Relaxed point defects in BaZn2P2 (Pnma)

Each is one defect in a periodic cell, named by the atoms that it adds and removes. Nearby atoms may have rearranged, and its site needn't be the most stable one. Unless it was free, the lattice is the bulk crystal's, which may come from another functional.

One interstitial Zn atom (Ba12P24Zn25, charge +2), loosely relaxed in r2SCAN:
61
Lattice="-9.7523 0 0 0 0 -10.5514 0 -12.3498 0" pbc="T T T"
P -6.341 -11.35 -10.139
Zn -8.863 -11.179 -10.084
P -6.349 -7.196 -10.117
Zn -8.861 -3.234 -10.081
P -6.34 -3.04 -10.137
Zn -8.791 -7.201 -10.035
Zn -7.435 -1.025 -9.499
Zn -5.319 -9.212 -9.282
Zn -5.321 -5.182 -9.28
Zn -5.008 -1.023 -9.268
P -9.567 -9.239 -8.883
P -9.572 -5.18 -8.886
P -9.604 -1.044 -8.839
Ba -2.437 -11.266 -8.726
Ba -2.474 -7.203 -8.742
Ba -2.439 -3.166 -8.722
Ba -7.366 -7.181 -7.1
Ba -7.352 -11.227 -7.034
Ba -7.346 -3.197 -7.031
P -4.679 -9.264 -6.95
P -4.677 -5.135 -6.949
P -4.631 -1.023 -6.945
Zn -0.459 -9.248 -6.5
Zn -0.456 -5.156 -6.503
Zn -0.476 -1.03 -6.454
Zn -3.892 -11.304 -5.831
Zn -3.911 -7.198 -5.842
Zn -3.89 -3.09 -5.831
P -1.445 -11.309 -5.726
P -1.462 -7.201 -5.735
P -1.446 -3.097 -5.728
P -8.317 -1.026 -4.917
P -8.309 -9.244 -4.825
P -8.312 -5.158 -4.821
Zn -5.828 -1.029 -4.814
Zn -5.84 -9.24 -4.73
Zn -5.84 -5.169 -4.733
Zn -9.307 -11.31 -4.064
Zn -9.308 -3.093 -4.063
Zn -9.326 -7.203 -4.037
P -5.082 -11.329 -3.639
P -5.071 -7.202 -3.622
P -5.082 -3.077 -3.642
Ba -2.414 -9.244 -3.476
Ba -2.414 -5.144 -3.473
Ba -2.406 -1.033 -3.491
Ba -7.257 -1.023 -2.055
Ba -7.273 -9.22 -1.843
Ba -7.268 -5.155 -1.846
P -0.217 -11.308 -1.692
P -0.242 -7.194 -1.668
P -0.213 -3.084 -1.692
Zn -4.39 -11.346 -1.289
Zn -4.443 -7.207 -1.258
Zn -4.392 -3.069 -1.293
Zn -1.016 -9.242 -0.562
Zn -1.02 -5.156 -0.563
Zn -0.927 -1.027 -0.595
P -3.489 -9.279 -0.447
P -3.494 -5.139 -0.446
P -3.379 -1.037 -0.447

One interstitial Zn atom (Ba12P24Zn25, charge +1, atomic moments summing to 0.5 μB), loosely relaxed in r2SCAN:
61
Lattice="-9.7523 0 0 0 0 -10.5514 0 -12.3498 0" pbc="T T T"
P -6.353 -11.342 -10.158
P -6.359 -3.047 -10.163
Zn -8.862 -11.21 -10.084
P -6.339 -7.192 -10.109
Zn -8.862 -3.198 -10.086
Zn -8.789 -7.205 -10.028
Zn -5.336 -9.245 -9.299
Zn -5.334 -5.143 -9.298
Zn -7.445 -1.026 -9.329
Zn -5.046 -1.019 -9.227
P -9.569 -9.246 -8.89
P -9.568 -5.17 -8.891
P -9.686 -1.035 -8.897
Ba -2.455 -11.292 -8.735
Ba -2.486 -7.217 -8.75
Ba -2.453 -3.128 -8.732
Ba -7.36 -7.207 -7.098
Ba -7.312 -11.266 -7.041
P -4.672 -9.257 -6.958
P -4.668 -5.141 -6.956
Ba -7.312 -3.128 -7.044
P -4.547 -1.022 -6.912
Zn -0.446 -9.252 -6.504
Zn -0.446 -5.151 -6.506
Zn -0.451 -1.028 -6.481
Zn -3.868 -11.29 -5.823
Zn -3.909 -7.201 -5.842
Zn -3.867 -3.104 -5.826
P -1.43 -11.305 -5.727
P -1.456 -7.201 -5.737
P -1.429 -3.098 -5.724
P -8.303 -1.027 -4.899
P -8.303 -9.238 -4.821
P -8.3 -5.166 -4.822
Zn -5.819 -1.03 -4.812
Zn -5.838 -9.24 -4.734
Zn -5.834 -5.172 -4.735
Zn -9.294 -11.309 -4.072
Zn -9.294 -3.097 -4.069
Zn -9.321 -7.204 -4.034
P -5.08 -11.32 -3.644
P -5.067 -7.207 -3.616
P -5.078 -3.088 -3.647
Ba -2.41 -9.243 -3.474
Ba -2.41 -5.161 -3.475
Ba -2.407 -1.023 -3.51
Ba -7.258 -1.015 -2.006
Ba -7.276 -9.22 -1.838
Ba -7.277 -5.165 -1.842
P -0.225 -11.313 -1.703
P -0.242 -7.198 -1.664
P -0.228 -3.082 -1.703
Zn -4.416 -11.338 -1.298
Zn -4.436 -7.206 -1.252
Zn -4.415 -3.072 -1.298
Zn -1.015 -9.252 -0.565
Zn -1.013 -5.151 -0.565
Zn -0.993 -1.027 -0.6
P -3.439 -1.035 -0.471
P -3.487 -9.283 -0.45
P -3.486 -5.135 -0.45

P in place of one Ba atom (Ba11P25Zn24, charge +1), loosely relaxed in r2SCAN:
60
Lattice="-9.7523 0 0 0 0 -10.5514 0 -12.3498 0" pbc="T T T"
P -6.368 -7.173 -10.155
P -6.369 -3.107 -10.148
Zn -8.817 -7.198 -10.004
Zn -8.818 -3.091 -10
P -6.375 -11.317 -9.779
Zn -8.739 -11.322 -9.556
Zn -5.292 -9.156 -9.465
Zn -5.285 -1.127 -9.47
Zn -5.363 -5.144 -9.353
P -9.619 -9.232 -8.882
P -9.578 -5.151 -8.873
P -9.614 -1.069 -8.874
Ba -2.462 -11.339 -8.728
Ba -2.5 -7.203 -8.734
Ba -2.496 -3.091 -8.728
P -6.262 -11.347 -7.532
Ba -7.406 -7.294 -7.098
Ba -7.399 -2.983 -7.097
P -4.916 -9.563 -7.039
P -4.771 -5.144 -6.979
P -4.88 -0.763 -7.037
Zn -0.383 -9.34 -6.514
Zn -0.509 -5.148 -6.52
Zn -0.399 -0.956 -6.514
P -1.501 -7.236 -5.757
Zn -3.832 -11.325 -5.692
P -1.478 -11.318 -5.715
Zn -3.856 -6.96 -5.674
Zn -3.862 -3.316 -5.678
P -1.504 -3.065 -5.745
P -8.398 -5.137 -4.851
P -8.336 -9.288 -4.814
Zn -5.922 -9.334 -4.751
P -8.332 -1 -4.833
Zn -5.94 -5.153 -4.744
Zn -5.912 -0.982 -4.738
Zn -9.308 -11.323 -4.042
Zn -9.266 -7.239 -4.03
Zn -9.262 -3.04 -4.029
P -5.123 -7.217 -3.665
P -5.123 -3.091 -3.661
P -5.095 -11.328 -3.564
Ba -2.347 -9.223 -3.461
Ba -2.348 -1.061 -3.465
Ba -2.276 -5.149 -3.38
Ba -7.333 -5.14 -1.855
Ba -7.352 -9.307 -1.777
Ba -7.348 -0.955 -1.774
P -0.216 -11.31 -1.655
P -0.223 -7.195 -1.667
P -0.221 -3.069 -1.661
Zn -4.197 -11.323 -1.347
Zn -4.438 -7.199 -1.308
Zn -4.444 -3.104 -1.308
P -3.441 -9.256 -0.472
Zn -0.964 -9.282 -0.525
P -3.459 -5.15 -0.454
Zn -0.979 -5.142 -0.495
P -3.442 -1.047 -0.482
Zn -0.963 -0.995 -0.52

P in place of one Ba atom (Ba11P25Zn24, charge -1), relaxed in r2SCAN:
60
Lattice="-9.7523 0 0 0 0 -10.5514 0 -12.3498 0" pbc="T T T"
P -6.358 -7.182 -10.101
P -6.329 -3.084 -10.127
P -6.412 -11.288 -9.963
Zn -8.836 -11.015 -9.972
Zn -8.812 -7.159 -10.015
Zn -8.777 -3.14 -10.018
Zn -5.366 -5.137 -9.296
Zn -5.423 -9.246 -9.204
Zn -5.535 -1.081 -9.078
P -9.693 -9.139 -8.91
P -9.565 -5.143 -8.869
P -9.474 -1.05 -8.87
Ba -2.526 -11.32 -8.709
Ba -2.524 -7.19 -8.707
Ba -2.474 -3.075 -8.714
P -7.634 -12.275 -8.202
Ba -7.377 -7.284 -7.085
Ba -7.345 -3.025 -7.081
P -4.659 -9.237 -6.922
P -4.673 -5.135 -6.942
P -4.534 -1.061 -6.902
Zn -0.389 -9.318 -6.511
Zn -0.441 -5.145 -6.492
Zn -0.398 -0.957 -6.455
Zn -3.963 -11.309 -5.824
Zn -3.902 -7.197 -5.814
Zn -3.864 -3.103 -5.803
P -1.487 -11.302 -5.709
P -1.43 -7.202 -5.721
P -1.405 -3.081 -5.717
Zn -5.907 -9.364 -4.822
P -8.307 -9.269 -4.843
P -8.273 -5.146 -4.831
P -8.281 -1.011 -4.834
Zn -5.858 -0.949 -4.829
Zn -5.831 -5.145 -4.729
Zn -9.258 -11.311 -4.102
Zn -9.277 -7.213 -4.04
Zn -9.244 -3.075 -4.042
P -5.085 -11.327 -3.562
P -5.077 -7.214 -3.613
P -5.062 -3.061 -3.606
Ba -2.405 -9.245 -3.494
Ba -2.38 -5.141 -3.46
Ba -2.387 -1.024 -3.5
Ba -7.249 -9.235 -1.858
Ba -7.271 -5.125 -1.841
Ba -7.269 -0.986 -1.84
P -0.182 -11.258 -1.663
P -0.234 -7.178 -1.676
P -0.198 -3.061 -1.661
Zn -4.3 -11.384 -1.29
Zn -4.447 -7.199 -1.252
Zn -4.398 -3.081 -1.247
Zn -0.947 -0.956 -0.605
Zn -1.073 -9.209 -0.549
Zn -0.984 -5.134 -0.527
P -3.551 -9.289 -0.432
P -3.439 -5.151 -0.431
P -3.382 -1.046 -0.423

P in place of one Ba atom (Ba11P25Zn24, charge -3), loosely relaxed in r2SCAN:
60
Lattice="-9.7523 0 0 0 0 -10.5514 0 -12.3498 0" pbc="T T T"
P -6.319 -7.182 -10.152
P -6.116 -11.236 -10.132
Zn -8.779 -7.138 -10.057
Zn -8.777 -3.279 -10.074
P -6.326 -3.047 -10.053
Zn -5.274 -9.203 -9.282
Zn -5.382 -5.129 -9.305
Zn -8.2 -10.751 -9.222
P -0.054 -1.361 -9.217
P -9.657 -9.062 -8.906
P -9.565 -5.211 -8.879
Ba -2.441 -11.409 -8.828
Ba -2.622 -3.05 -8.768
Zn -6.053 -0.844 -8.805
Ba -2.493 -7.19 -8.727
P -8.393 -0.296 -7.952
Ba -7.356 -7.293 -7.131
P -4.635 -9.206 -6.962
P -4.674 -5.137 -6.95
Ba -7.456 -3.097 -7.021
P -4.658 -1.047 -6.88
Zn -0.42 -9.254 -6.519
Zn -0.472 -5.122 -6.515
Zn -0.169 -0.766 -6.231
Zn -3.981 -11.293 -5.89
P -1.535 -11.229 -5.796
Zn -3.9 -7.197 -5.807
Zn -3.861 -3.084 -5.812
P -1.368 -3.015 -5.785
P -1.44 -7.159 -5.705
Zn -5.902 -9.402 -4.859
P -8.302 -9.305 -4.904
P -8.26 -5.22 -4.851
Zn -5.821 -5.164 -4.744
Zn -5.876 -0.965 -4.73
P -8.234 -1.119 -4.523
Zn -9.266 -11.326 -4.086
Zn -9.251 -7.252 -4.051
Zn -9.266 -3.181 -4.01
P -5.057 -11.299 -3.599
P -5.077 -7.229 -3.625
P -5.037 -3.103 -3.606
Ba -2.41 -0.977 -3.589
Ba -2.39 -9.251 -3.488
Ba -2.384 -5.103 -3.47
Ba -7.264 -9.267 -1.86
Ba -7.218 -5.106 -1.863
P -0.196 -11.232 -1.812
P -0.182 -7.167 -1.709
P -0.219 -3.155 -1.74
Ba -7.334 -0.954 -1.622
Zn -4.338 -11.314 -1.273
Zn -4.388 -7.2 -1.274
Zn -4.409 -3.018 -1.241
Zn -0.908 -0.931 -0.804
Zn -0.908 -9.267 -0.6
P -3.328 -1.009 -0.59
P -3.365 -9.226 -0.462
Zn -0.99 -5.14 -0.542
P -3.453 -5.143 -0.442

P in place of one Ba atom (Ba11P25Zn24, charge -5), loosely relaxed in r2SCAN:
60
Lattice="-9.7523 0 0 0 0 -10.5514 0 -12.3498 0" pbc="T T T"
P -6.167 -11.278 -10.182
P -6.333 -7.196 -10.12
P -6.327 -3.064 -10.067
Zn -8.777 -7.214 -10.016
Zn -8.793 -3.082 -9.986
Zn -5.3 -9.266 -9.303
Zn -5.366 -5.126 -9.255
Zn -8.319 -11.244 -9.139
Zn -5.396 -0.947 -9.15
P -9.649 -1.024 -9.033
P -9.601 -9.216 -8.922
Ba -2.448 -11.337 -8.819
P -9.519 -5.168 -8.816
Ba -2.485 -7.235 -8.678
Ba -2.404 -3.014 -8.628
P -7.413 -11.833 -7.072
Ba -7.337 -7.269 -7.053
P -4.652 -9.233 -6.984
Ba -7.422 -2.852 -7.048
P -4.719 -5.174 -6.93
P -4.489 -1.158 -6.896
Zn -9.568 -0.272 -6.61
Zn -0.459 -9.22 -6.53
Zn -0.47 -5.187 -6.437
Zn -3.917 -11.329 -5.896
P -1.524 -11.216 -5.806
Zn -3.994 -7.232 -5.753
Zn -6.454 -10.216 -5.682
P -1.508 -7.192 -5.674
Zn -3.891 -3.194 -5.728
P -1.462 -3.236 -5.621
Zn -6.188 -0.555 -5.113
P -8.437 -9.24 -4.869
P -8.246 -5.154 -4.826
Zn -5.793 -5.119 -4.669
P -8.474 -1.158 -4.587
Zn -9.396 -11.31 -4.068
Zn -9.273 -7.17 -4.029
Zn -9.369 -3.21 -3.96
P -5.073 -11.304 -3.686
Ba -2.409 -1.026 -3.621
Ba -2.481 -9.269 -3.506
P -5.061 -7.137 -3.537
P -5.076 -3.097 -3.542
Ba -2.426 -5.182 -3.358
Ba -7.165 -9.279 -2.011
P -0.254 -11.287 -1.788
Ba -7.24 -5.102 -1.82
Ba -7.268 -0.973 -1.78
P -0.181 -7.177 -1.672
P -0.223 -3.144 -1.611
Zn -4.411 -11.325 -1.318
Zn -4.382 -7.154 -1.228
Zn -4.382 -3.095 -1.234
Zn -0.913 -9.297 -0.593
Zn -0.979 -0.976 -0.647
P -3.385 -9.233 -0.483
Zn -0.951 -5.147 -0.452
P -3.415 -1.037 -0.511
P -3.398 -5.133 -0.315

P in place of one Ba atom (Ba11P25Zn24, charge -2, atomic moments summing to 0.5 μB), loosely relaxed in r2SCAN:
60
Lattice="-9.7523 0 0 0 0 -10.5514 0 -12.3498 0" pbc="T T T"
P -6.129 -11.244 -10.137
P -6.332 -7.177 -10.135
P -6.334 -3.026 -10.065
Zn -8.793 -7.139 -10.041
Zn -8.785 -3.215 -10.024
Zn -8.24 -10.741 -9.333
Zn -5.299 -9.203 -9.266
Zn -5.371 -5.12 -9.308
P -9.715 -1.261 -8.969
P -9.67 -9.081 -8.904
P -9.569 -5.181 -8.874
Zn -5.899 -0.894 -8.888
Ba -2.525 -11.351 -8.8
Ba -2.497 -7.186 -8.729
Ba -2.592 -3.048 -8.743
P -8.154 -0.206 -7.934
Ba -7.361 -7.303 -7.112
P -4.645 -9.229 -6.958
Ba -7.392 -3.117 -7.043
P -4.68 -5.143 -6.947
P -4.619 -1.052 -6.89
Zn -0.411 -9.283 -6.517
Zn -0.455 -5.155 -6.506
Zn -0.39 -0.953 -6.432
Zn -3.962 -11.305 -5.864
P -1.499 -11.291 -5.79
Zn -3.901 -7.207 -5.823
Zn -3.894 -3.093 -5.808
P -1.446 -7.191 -5.715
P -1.417 -3.097 -5.726
P -8.304 -9.291 -4.888
Zn -5.902 -9.375 -4.846
P -8.27 -5.189 -4.836
Zn -5.892 -0.953 -4.791
Zn -5.824 -5.165 -4.73
P -8.295 -1.068 -4.73
Zn -9.296 -11.318 -4.105
Zn -9.258 -7.241 -4.051
Zn -9.248 -3.136 -4.011
P -5.064 -11.308 -3.608
P -5.077 -7.23 -3.627
P -5.073 -3.074 -3.607
Ba -2.387 -9.28 -3.498
Ba -2.384 -5.148 -3.459
Ba -2.397 -0.988 -3.549
Ba -7.268 -9.272 -1.87
P -0.16 -11.256 -1.757
Ba -7.232 -5.108 -1.841
P -0.192 -7.168 -1.698
P -0.19 -3.088 -1.681
Ba -7.296 -0.93 -1.747
Zn -4.336 -11.32 -1.304
Zn -4.406 -7.205 -1.275
Zn -4.406 -3.022 -1.246
Zn -0.925 -0.915 -0.692
Zn -0.94 -9.268 -0.589
P -3.395 -9.234 -0.474
P -3.452 -5.134 -0.453
Zn -0.984 -5.128 -0.537
P -3.329 -1.014 -0.549

P in place of one Ba atom (Ba11P25Zn24, charge -4, atomic moments summing to 0.5 μB), loosely relaxed in r2SCAN:
60
Lattice="-9.7523 0 0 0 0 -10.5514 0 -12.3498 0" pbc="T T T"
P -6.24 -11.264 -10.077
P -6.326 -7.186 -10.119
P -6.331 -3.045 -10.091
Zn -8.77 -7.21 -10.014
Zn -8.801 -3.105 -10.007
Zn -5.305 -9.255 -9.279
Zn -5.365 -5.11 -9.284
Zn -5.388 -0.944 -9.155
P -9.664 -1.044 -9.064
Zn -8.385 -11.25 -8.968
P -9.624 -9.206 -8.915
P -9.526 -5.16 -8.854
Ba -2.483 -11.316 -8.808
Ba -2.488 -7.202 -8.692
Ba -2.412 -3.007 -8.69
Ba -7.322 -7.285 -7.054
Ba -7.367 -2.876 -7.078
P -4.676 -9.263 -6.954
P -7.449 -11.98 -6.937
P -4.696 -5.167 -6.947
P -4.483 -1.165 -6.906
Zn -0.05 -0.513 -6.664
Zn -0.46 -9.21 -6.527
Zn -0.448 -5.145 -6.473
Zn -3.942 -11.364 -5.889
P -1.522 -11.235 -5.804
Zn -3.996 -7.248 -5.757
Zn -3.812 -3.189 -5.8
P -1.502 -7.164 -5.692
P -1.385 -3.125 -5.695
Zn -6.464 -10.324 -5.593
P -8.429 -9.214 -4.874
P -8.244 -5.116 -4.849
Zn -5.798 -5.117 -4.708
P -8.312 -1.017 -4.674
Zn -5.849 -1.024 -4.727
Zn -9.395 -11.257 -4.088
Zn -9.28 -7.144 -4.039
Zn -9.303 -3.103 -4.035
P -5.098 -11.351 -3.663
P -5.047 -3.079 -3.593
Ba -2.377 -1.012 -3.59
Ba -2.492 -9.253 -3.519
P -5.06 -7.106 -3.548
Ba -2.389 -5.14 -3.419
Ba -7.18 -9.265 -1.994
P -0.286 -11.27 -1.805
Ba -7.253 -5.103 -1.837
P -0.181 -7.164 -1.684
P -0.215 -3.096 -1.67
Ba -7.387 -0.894 -1.689
Zn -4.441 -11.317 -1.284
Zn -4.379 -7.143 -1.244
Zn -4.423 -3.053 -1.239
Zn -0.93 -9.287 -0.59
Zn -1.016 -0.95 -0.648
P -3.41 -9.226 -0.483
Zn -0.953 -5.137 -0.499
P -3.444 -1.014 -0.504
P -3.407 -5.103 -0.378

P in place of one Zn atom (Ba12P25Zn23, charge +3), relaxed in r2SCAN:
60
Lattice="-9.7523 0 0 0 0 -10.5514 0 -12.3498 0" pbc="T T T"
P -6.297 -11.311 -10.133
P -6.292 -7.198 -10.079
P -6.284 -3.078 -10.075
Zn -8.731 -11.324 -9.98
Zn -8.754 -7.178 -10.005
Zn -8.745 -3.112 -10.005
Zn -5.308 -9.259 -9.3
Zn -5.312 -5.142 -9.296
Zn -5.311 -1.02 -9.298
P -9.549 -9.287 -8.943
P -9.532 -5.15 -8.893
P -9.542 -1.022 -8.949
Ba -2.492 -7.187 -8.75
Ba -2.49 -11.33 -8.727
Ba -2.49 -3.127 -8.743
Ba -7.307 -11.333 -7.157
Ba -7.325 -7.204 -7.096
Ba -7.32 -3.088 -7.097
P -4.661 -9.278 -6.898
P -4.671 -5.14 -6.927
P -4.658 -1.006 -6.901
Zn -0.475 -9.207 -6.579
Zn -0.46 -1.091 -6.583
Zn -0.442 -5.143 -6.541
Zn -4.016 -11.319 -5.775
Zn -3.913 -7.193 -5.819
Zn -3.909 -3.089 -5.817
P -1.432 -7.2 -5.736
P -1.432 -3.092 -5.732
P -1.256 -11.329 -5.636
P -8.36 -9.396 -4.776
P -8.304 -5.139 -4.84
P -8.359 -0.896 -4.78
Zn -5.841 -9.31 -4.677
Zn -5.864 -5.155 -4.729
Zn -5.84 -1.01 -4.681
P -9.325 -11.315 -4.14
Zn -9.395 -7.142 -4.005
Zn -9.397 -3.137 -3.998
P -5.08 -11.333 -3.581
P -5.122 -7.225 -3.616
P -5.119 -3.084 -3.615
Ba -2.487 -9.224 -3.466
Ba -2.458 -5.141 -3.464
Ba -2.483 -1.071 -3.46
P -0.194 -11.309 -1.959
Ba -7.24 -9.216 -1.76
Ba -7.264 -5.129 -1.807
Ba -7.235 -1.064 -1.767
P -0.19 -7.187 -1.668
P -0.19 -3.089 -1.664
Zn -4.401 -11.325 -1.24
Zn -4.422 -7.211 -1.242
Zn -4.424 -3.09 -1.241
Zn -0.986 -9.183 -0.574
Zn -0.989 -1.105 -0.569
P -3.435 -5.153 -0.463
Zn -0.977 -5.144 -0.546
P -3.409 -9.288 -0.446
P -3.411 -1.018 -0.444

P in place of one Zn atom (Ba12P25Zn23, charge +1), loosely relaxed in r2SCAN:
60
Lattice="-9.7523 0 0 0 0 -10.5514 0 -12.3498 0" pbc="T T T"
Zn -8.739 -7.177 -10.084
P -6.33 -7.202 -10.117
Zn -8.737 -3.12 -10.088
P -6.331 -3.072 -10.117
P -6.285 -11.309 -9.862
P -8.489 -11.318 -9.755
Zn -5.347 -5.14 -9.308
Zn -5.307 -9.191 -9.234
Zn -5.309 -1.085 -9.237
P -9.441 -9.447 -8.942
P -9.559 -5.156 -8.903
P -9.444 -0.85 -8.948
Ba -2.47 -7.212 -8.767
Ba -2.465 -3.095 -8.773
Ba -2.541 -11.322 -8.735
Ba -7.347 -7.209 -7.081
Ba -7.35 -3.088 -7.084
P -4.661 -5.138 -6.957
Ba -7.212 -11.32 -6.861
P -4.659 -9.231 -6.898
P -4.664 -1.054 -6.898
Zn -0.406 -9.305 -6.5
Zn -0.431 -5.146 -6.528
Zn -0.41 -0.979 -6.505
Zn -3.907 -11.317 -5.819
P -1.479 -11.316 -5.799
Zn -3.876 -7.183 -5.835
P -1.405 -7.211 -5.776
Zn -3.871 -3.095 -5.837
P -1.4 -3.076 -5.787
P -8.304 -9.253 -4.799
P -8.301 -5.144 -4.826
P -8.307 -1.043 -4.797
Zn -5.849 -9.209 -4.659
Zn -5.844 -5.151 -4.743
Zn -5.855 -1.095 -4.648
Zn -9.376 -11.32 -4.082
Zn -9.288 -7.204 -4.029
Zn -9.297 -3.085 -4.029
P -5.108 -11.324 -3.606
P -5.058 -7.183 -3.611
P -5.061 -3.119 -3.613
Ba -2.421 -9.259 -3.526
Ba -2.387 -5.134 -3.479
Ba -2.424 -1.043 -3.533
P -0.518 -11.313 -1.893
Ba -7.261 -5.137 -1.851
Ba -7.391 -9.365 -1.755
P -0.237 -7.208 -1.654
P -0.243 -3.069 -1.652
Ba -7.411 -0.9 -1.747
Zn -4.29 -11.324 -1.356
Zn -4.442 -7.212 -1.261
Zn -4.443 -3.092 -1.265
Zn -1.018 -9.342 -0.607
Zn -1.002 -5.145 -0.566
Zn -1.02 -0.939 -0.607
P -3.492 -9.278 -0.433
P -3.455 -5.155 -0.446
P -3.494 -1.027 -0.435

P in place of one Zn atom (Ba12P25Zn23, charge +2, atomic moments summing to 0.5 μB), loosely relaxed in r2SCAN:
60
Lattice="-9.7523 0 0 0 0 -10.5514 0 -12.3498 0" pbc="T T T"
P -6.303 -11.314 -10.126
P -6.302 -7.194 -10.089
P -6.298 -3.081 -10.094
Zn -8.768 -11.321 -9.986
Zn -8.765 -7.187 -10.008
Zn -8.76 -3.1 -10.01
Zn -5.316 -9.259 -9.305
Zn -5.317 -5.141 -9.302
Zn -5.317 -1.025 -9.307
P -9.533 -9.269 -8.904
P -9.538 -5.15 -8.889
P -9.53 -1.033 -8.905
Ba -2.482 -11.332 -8.757
Ba -2.482 -7.2 -8.743
Ba -2.482 -3.109 -8.745
Ba -7.317 -11.33 -7.154
Ba -7.339 -7.211 -7.089
Ba -7.335 -3.087 -7.094
P -4.679 -9.267 -6.915
P -4.67 -5.141 -6.934
P -4.675 -1.016 -6.92
Zn -0.492 -9.231 -6.573
Zn -0.484 -1.069 -6.568
Zn -0.45 -5.145 -6.528
Zn -3.956 -11.319 -5.814
P -1.403 -11.323 -5.765
Zn -3.912 -7.199 -5.821
Zn -3.909 -3.086 -5.822
P -1.437 -7.205 -5.729
P -1.44 -3.089 -5.725
P -8.349 -9.403 -4.79
P -8.306 -5.142 -4.828
P -8.339 -0.9 -4.801
Zn -5.834 -9.317 -4.694
Zn -5.854 -5.153 -4.732
Zn -5.831 -1.014 -4.703
P -9.373 -11.32 -4.117
Zn -9.37 -7.188 -4.017
Zn -9.365 -3.093 -4.018
P -5.062 -11.337 -3.593
P -5.114 -7.227 -3.618
P -5.105 -3.084 -3.614
Ba -2.447 -9.253 -3.467
Ba -2.442 -5.147 -3.463
Ba -2.44 -1.036 -3.465
Ba -7.242 -9.232 -1.766
Ba -7.271 -5.131 -1.805
Ba -7.239 -1.039 -1.773
P -0.16 -11.305 -1.744
P -0.194 -7.195 -1.671
P -0.193 -3.079 -1.672
Zn -4.399 -11.326 -1.238
Zn -4.421 -7.206 -1.246
Zn -4.418 -3.092 -1.244
Zn -0.966 -9.212 -0.546
P -3.428 -5.153 -0.453
Zn -0.97 -5.145 -0.548
Zn -0.963 -1.066 -0.548
P -3.414 -9.272 -0.447
P -3.408 -1.031 -0.448

Ba in place of one P atom (Ba13P23Zn24, charge +1, atomic moments summing to 0.9 μB), relaxed in r2SCAN:
60
Lattice="-9.7523 0 0 0 0 -10.5514 0 -12.3498 0" pbc="T T T"
P -6.415 -7.084 -10.19
P -6.406 -3.205 -10.186
Zn -8.659 -11.323 -10.107
Zn -8.813 -7.191 -10.017
Zn -8.81 -3.105 -10.014
Ba -5.591 -11.306 -9.369
Zn -5.313 -5.147 -9.314
Zn -5.008 -8.502 -9.183
Zn -5.021 -1.766 -9.183
P -9.525 -9.237 -8.866
P -9.514 -5.149 -8.86
P -9.522 -1.069 -8.861
Ba -2.172 -11.33 -8.759
Ba -2.261 -7.126 -8.721
Ba -2.278 -3.174 -8.718
Ba -7.398 -7.196 -7.103
Ba -7.4 -3.093 -7.1
P -4.717 -9.234 -6.966
P -4.696 -5.147 -6.965
P -4.708 -1.055 -6.965
Ba -7.725 -11.325 -6.892
Zn -0.503 -9.198 -6.491
Zn -0.442 -5.145 -6.473
Zn -0.505 -1.094 -6.489
Zn -3.867 -11.317 -5.94
Zn -3.918 -7.176 -5.842
Zn -3.917 -3.115 -5.834
P -1.428 -11.32 -5.74
P -1.48 -7.175 -5.695
P -1.473 -3.118 -5.691
P -8.355 -9.24 -4.764
P -8.33 -5.15 -4.83
Zn -5.856 -5.149 -4.76
P -8.354 -1.057 -4.759
Zn -5.895 -9.214 -4.721
Zn -5.893 -1.082 -4.722
Zn -9.358 -11.323 -3.952
Zn -9.322 -7.187 -4.001
Zn -9.324 -3.112 -3.995
P -5.059 -11.32 -3.783
P -5.089 -7.196 -3.62
P -5.089 -3.1 -3.618
Ba -2.401 -9.238 -3.478
Ba -2.405 -1.052 -3.48
Ba -2.445 -5.148 -3.439
Ba -7.308 -5.143 -1.889
Ba -7.304 -9.291 -1.784
Ba -7.298 -0.995 -1.781
P -0.386 -11.319 -1.669
P -0.249 -7.202 -1.644
P -0.249 -3.083 -1.641
Zn -4.314 -11.321 -1.548
Zn -4.422 -7.176 -1.269
Zn -4.424 -3.12 -1.259
Zn -0.968 -5.144 -0.565
Zn -0.995 -9.255 -0.534
Zn -0.988 -1.035 -0.531
P -3.53 -9.286 -0.417
P -3.439 -5.153 -0.422
P -3.536 -1.014 -0.417

Ba in place of one P atom (Ba13P23Zn24, charge +3), loosely relaxed in r2SCAN:
60
Lattice="-9.7523 0 0 0 0 -10.5514 0 -12.3498 0" pbc="T T T"
P -6.381 -11.309 -10.218
P -6.332 -7.132 -10.099
P -6.325 -3.144 -10.097
Zn -8.843 -11.322 -10.038
Zn -8.85 -7.125 -9.985
Zn -8.848 -3.201 -9.983
Zn -5.363 -9.217 -9.359
Zn -5.366 -1.054 -9.37
Zn -5.279 -5.142 -9.29
P -9.526 -9.265 -8.916
P -9.602 -5.162 -8.874
P -9.516 -1.053 -8.916
Ba -2.453 -7.202 -8.755
Ba -2.454 -3.103 -8.76
Ba -2.384 -11.331 -8.6
Ba -7.287 -11.323 -7.166
Ba -7.408 -7.152 -7.167
Ba -7.401 -3.138 -7.165
P -4.582 -9.254 -7.059
P -4.58 -1.041 -7.08
P -4.622 -5.15 -6.937
Zn -0.416 -9.276 -6.534
Zn -0.437 -5.146 -6.51
Zn -0.407 -1.015 -6.532
Zn -3.809 -7.165 -5.869
Zn -3.8 -3.13 -5.875
Zn -3.991 -11.329 -5.672
P -1.381 -11.323 -5.705
P -1.353 -7.219 -5.742
P -1.348 -3.074 -5.745
Zn -5.751 -8.905 -5.056
Zn -5.713 -1.381 -5.062
P -8.134 -9.281 -4.797
P -8.255 -5.145 -4.842
Zn -5.825 -5.147 -4.781
P -8.121 -1.014 -4.789
Zn -9.299 -11.322 -4.097
Zn -9.253 -7.19 -4.064
Zn -9.253 -3.103 -4.06
P -5.005 -7.205 -3.62
P -4.99 -3.086 -3.624
Ba -2.302 -9.221 -3.505
Ba -2.359 -5.152 -3.478
Ba -2.297 -1.074 -3.506
Ba -6.054 -11.334 -3.191
Ba -7.266 -5.144 -1.854
P -0.196 -11.31 -1.714
P -0.267 -7.158 -1.675
P -0.273 -3.118 -1.673
Ba -7.555 -8.963 -1.62
Ba -7.583 -1.327 -1.592
Zn -4.446 -7.193 -1.246
Zn -4.448 -3.103 -1.246
Zn -4.238 -11.323 -0.66
Zn -0.999 -9.275 -0.542
P -3.409 -9.236 -0.49
P -3.456 -5.15 -0.459
Zn -1.033 -5.148 -0.542
P -3.406 -1.056 -0.494
Zn -0.999 -1.013 -0.542
